Relaxed point defects in BeSe (F-43m)

Each is one defect in a periodic cell, named by the atoms that it adds and removes. Nearby atoms may have rearranged, and its site needn't be the most stable one. Unless it was free, the lattice is the bulk crystal's, which may come from another functional.

As in place of one Se atom (AsBe27Se26, charge -1), loosely relaxed in r2SCAN+rVV10:
54
Lattice="-7.7212 0 7.7212 0 7.7212 7.7212 -7.7212 7.7212 0" pbc="T T T"
Be -5.141 2.576 2.578
Be -7.725 5.152 2.576
Be -10.28 7.71 2.571
Se -3.849 3.869 3.86
Se -6.439 6.434 3.865
Se -9.016 9.015 3.861
Be -5.156 5.149 5.14
Be -7.722 7.72 5.136
Be -7.71 2.566 5.168
Be -12.867 7.718 5.168
Be -10.288 10.276 5.15
Se -6.427 3.884 6.426
Se -9.003 6.431 6.424
Se -3.852 6.437 6.432
Se -11.57 9.016 6.432
Se -6.431 9.016 6.437
Se -9.011 11.6 6.432
Be -10.273 2.57 7.723
Be -7.723 5.13 7.724
Be -12.86 5.153 7.714
Be -10.296 7.708 7.714
Be -5.14 7.711 7.72
Be -12.908 10.251 7.749
Be -7.725 10.298 7.716
Be -10.294 12.866 7.746
Be -15.396 7.769 7.763
Se -9.013 3.874 9.021
Se -11.582 6.443 9.004
Se -6.43 6.435 9.011
As -14.147 9.021 9.011
Se -9.009 9.017 9.006
Se -3.859 9.015 9.009
Se -11.583 11.582 8.997
Se -6.433 11.589 9.004
Se -9.001 14.162 8.997
Be -10.297 5.156 10.276
Be -7.726 7.711 10.295
Be -12.909 7.755 10.26
Be -15.404 10.249 10.258
Be -10.301 10.302 10.299
Be -12.855 12.852 10.297
Se -9.007 6.436 11.588
Se -11.578 9.02 11.578
Se -6.432 9.008 11.575
Se -14.156 11.591 11.575
Se -8.996 11.581 11.591
Se -11.584 14.17 11.586
Be -10.298 7.738 12.862
Be -12.866 10.295 12.853
Be -15.415 12.864 12.869
Be -10.296 12.859 12.865
Se -9.014 9.008 14.145
Se -11.577 11.578 14.155
Se -14.161 14.16 14.159

As in place of one Se atom (AsBe27Se26, charge +1, atomic moments summing to 1.3 μB), loosely relaxed in r2SCAN+rVV10:
54
Lattice="-7.7212 0 7.7212 0 7.7212 7.7212 -7.7212 7.7212 0" pbc="T T T"
Be -5.148 5.151 0.013
Be -0.078 2.619 2.629
Be -2.572 5.149 2.586
Be -7.704 5.152 2.571
Se -3.857 3.863 3.86
Se -6.425 6.437 3.868
Se -9.013 8.974 3.867
Be -2.573 2.597 5.146
Be -5.133 5.147 5.148
Be -0.013 5.149 5.147
Be -2.568 7.708 5.15
Be -7.698 7.712 5.169
Be -5.138 10.286 5.164
Se -6.446 3.861 6.429
Se -9.009 6.436 6.429
Se -3.859 6.433 6.439
Se -11.572 8.974 6.426
Se -6.427 9.015 6.443
Se -9.003 11.583 6.434
Be -5.096 2.617 7.634
Be -2.569 5.148 7.702
Be -7.72 5.156 7.72
Be -10.271 7.712 7.741
Be -5.148 7.714 7.725
Be -7.711 10.291 7.73
Be -2.591 10.294 7.717
Se -9.007 3.859 8.994
Se -11.574 6.44 9.013
Se -6.433 6.429 9.005
As -14.125 8.936 9.035
Se -8.998 9.015 9.013
Se -3.868 9.016 9
Se -11.59 11.568 9.018
Se -6.431 11.589 9.009
Se -8.999 14.173 9.01
Be -5.148 5.155 10.291
Be -7.714 7.714 10.29
Be -2.596 7.717 10.279
Be -10.276 10.287 10.301
Be -5.148 10.292 10.29
Be -12.806 7.74 10.363
Se -9.001 6.434 11.579
Se -11.546 9.023 11.613
Se -6.439 9.016 11.57
Se -14.142 11.57 11.573
Se -9.001 11.598 11.57
Se -11.58 14.155 11.581
Be -5.16 7.717 12.841
Be -7.722 10.294 12.847
Be -10.292 12.86 12.867
Se -9.034 9.034 14.125
Se -11.589 11.597 14.158
Se -14.15 14.171 14.159
Be -7.784 7.756 15.367

As in place of one Se atom (AsBe27Se26, charge +3, atomic moments summing to 1.3 μB), relaxed in r2SCAN+rVV10:
54
Lattice="-7.7212 0 7.7212 0 7.7212 7.7212 -7.7212 7.7212 0" pbc="T T T"
Be -10.306 7.712 2.6
Be -2.816 5.392 2.796
Be -5.067 7.654 2.77
Be -7.669 10.266 2.998
Se -3.841 3.836 3.83
Se -6.481 6.461 3.856
Se -9.033 8.929 3.987
Be -5.121 5.174 5.082
Be -10.284 5.136 5.174
Be -10.29 10.315 5.186
Be -7.744 12.882 5.201
Be -7.722 7.675 5.262
Be -5.116 10.299 5.261
Se -6.423 3.885 6.301
Se -3.871 6.433 6.399
Se -11.589 8.989 6.448
Se -9.015 6.365 6.523
Se -6.429 8.993 6.483
Se -9.014 11.587 6.458
Be -5.083 2.702 7.551
Be -7.61 5.108 7.698
Be -2.594 5.173 7.694
Be -10.267 7.741 7.748
Be -5.138 7.702 7.736
Be -2.547 10.169 7.674
Be -7.723 10.303 7.742
Be -5.172 12.86 7.734
As -14.542 9.336 8.829
Se -8.598 3.422 8.899
Se -6.411 6.397 9.023
Se -11.651 6.501 9.005
Se -9.012 9.016 9.02
Se -3.843 8.976 9.016
Se -11.611 11.59 9.004
Se -6.437 11.582 9.01
Se -8.996 14.199 8.993
Be -7.703 7.727 10.253
Be -10.302 10.315 10.274
Be -5.147 10.289 10.253
Be -12.863 12.877 10.335
Be -7.729 12.883 10.265
Se -8.976 6.416 11.544
Se -6.413 8.989 11.538
Se -9.024 11.601 11.541
Se -11.612 9.06 11.581
Se -11.562 14.139 11.606
Se -14.088 11.62 11.721
Be -10.339 7.688 12.79
Be -5.149 7.726 12.846
Be -7.723 10.293 12.761
Se -9.059 8.983 13.985
Se -11.524 11.577 14.243
Se -14.144 14.177 14.16
Be -7.844 7.708 15.256

As in place of one Se atom (AsBe64Se63, atomic moments summing to 0.6 μB), relaxed in r2SCAN+rVV10:
128
Lattice="-10.2949 0 10.2949 0 10.2949 10.2949 -10.2949 10.2949 0" pbc="T T T"
Be -5.144 7.708 2.577
Be -7.724 10.286 2.576
Se -11.542 11.578 3.822
Se -3.853 3.852 3.856
Se -6.429 6.421 3.866
Se -9.002 8.985 3.872
Be -5.147 -0.001 5.148
Be -2.559 2.576 5.134
Be -12.866 7.723 5.145
Be -2.574 7.716 5.148
Be -10.278 10.289 5.137
Be -5.144 5.134 5.151
Be -7.718 7.708 5.152
Be -5.144 10.294 5.152
Se -6.439 3.852 6.441
Se -9.011 6.432 6.438
Se -3.861 6.425 6.434
Se -11.581 9.018 6.429
Se -6.432 9.002 6.436
Se -14.155 11.583 6.434
Se -9.003 11.582 6.429
Se -11.577 14.147 6.427
Be -5.161 2.576 7.735
Be -7.725 5.151 7.721
Be -15.445 7.723 7.724
Be -10.295 7.727 7.717
Be -5.147 7.716 7.722
Be -12.869 10.294 7.722
Be -7.718 10.292 7.718
Be -2.576 10.294 7.718
Be -10.29 12.86 7.72
Be -5.145 12.867 7.721
Be -12.872 15.429 7.718
Be -7.718 15.437 7.72
Be -10.298 18.002 7.717
Se -9.024 3.876 9.006
Se -11.589 6.449 9.002
Se -6.437 6.433 9.011
Se -14.163 9.019 9.01
Se -9.007 9.011 9.006
Se -3.862 9.002 9.006
Se -16.769 11.578 9.047
Se -11.583 11.582 9.008
Se -6.433 11.58 9.007
Se -14.164 14.147 9.013
Se -9.007 14.152 9.006
Se -11.588 16.715 9.002
Be -7.755 2.653 10.325
Be -10.302 5.169 10.288
Be -5.148 5.15 10.298
Be -12.874 7.727 10.295
Be -7.721 7.725 10.295
Be -15.455 10.289 10.313
Be -10.295 10.293 10.295
Be -5.143 10.292 10.292
Be -12.871 12.86 10.3
Be -7.719 12.864 10.294
Be -10.295 15.436 10.295
Be -5.145 15.437 10.293
Be -12.872 18.003 10.292
Be -7.721 18.011 10.296
Be -10.29 20.581 10.293
Se -11.582 3.875 11.567
Se -14.152 6.432 11.579
Se -9.008 6.443 11.582
Se -16.72 8.986 11.589
Se -11.584 9.011 11.583
Se -6.432 9.011 11.581
As -19.304 11.495 11.583
Se -14.162 11.582 11.587
Se -9.008 11.581 11.582
Se -3.854 11.582 11.576
Se -16.73 14.17 11.598
Se -11.584 14.152 11.583
Se -6.432 14.152 11.581
Se -14.16 16.727 11.585
Se -9.008 16.723 11.582
Se -11.592 19.281 11.575
Be -10.259 2.653 12.838
Be -12.868 5.15 12.866
Be -7.713 5.17 12.877
Be -10.295 7.725 12.869
Be -5.141 7.727 12.87
Be -12.873 10.292 12.872
Be -7.72 10.293 12.869
Be -2.561 10.289 12.852
Be -15.449 12.86 12.88
Be -10.297 12.864 12.871
Be -5.144 12.86 12.864
Be -12.871 15.437 12.872
Be -7.72 15.436 12.87
Be -10.294 18.011 12.868
Se -11.58 6.433 14.153
Se -14.155 9.002 14.158
Se -9.009 9.011 14.158
Se -16.721 11.571 14.165
Se -11.584 11.58 14.157
Se -6.433 11.582 14.156
Se -19.287 14.172 14.158
Se -14.159 14.156 14.158
Se -9.009 14.152 14.158
Se -16.721 16.745 14.163
Se -11.584 16.726 14.157
Se -14.148 19.314 14.154
Be -10.291 5.151 15.444
Be -7.72 7.727 15.448
Be -10.298 10.292 15.446
Be -18.004 12.86 15.438
Be -12.87 12.867 15.444
Be -7.726 12.86 15.445
Be -15.439 15.444 15.446
Be -10.297 15.437 15.445
Se -11.584 9.002 16.727
Se -14.156 11.583 16.729
Se -9.014 11.582 16.734
Se -16.726 14.156 16.727
Se -11.585 14.156 16.732
Se -19.3 16.727 16.726
Se -14.155 16.739 16.729
Se -16.73 19.313 16.735
Be -7.738 10.289 18.027
Be -10.306 12.86 18.022
Be -12.871 15.444 18.014
Se -11.59 11.57 19.294
Se -14.152 14.156 19.301
Se -16.727 16.726 19.301
Se -19.309 19.279 19.291
Be -12.861 12.86 20.579
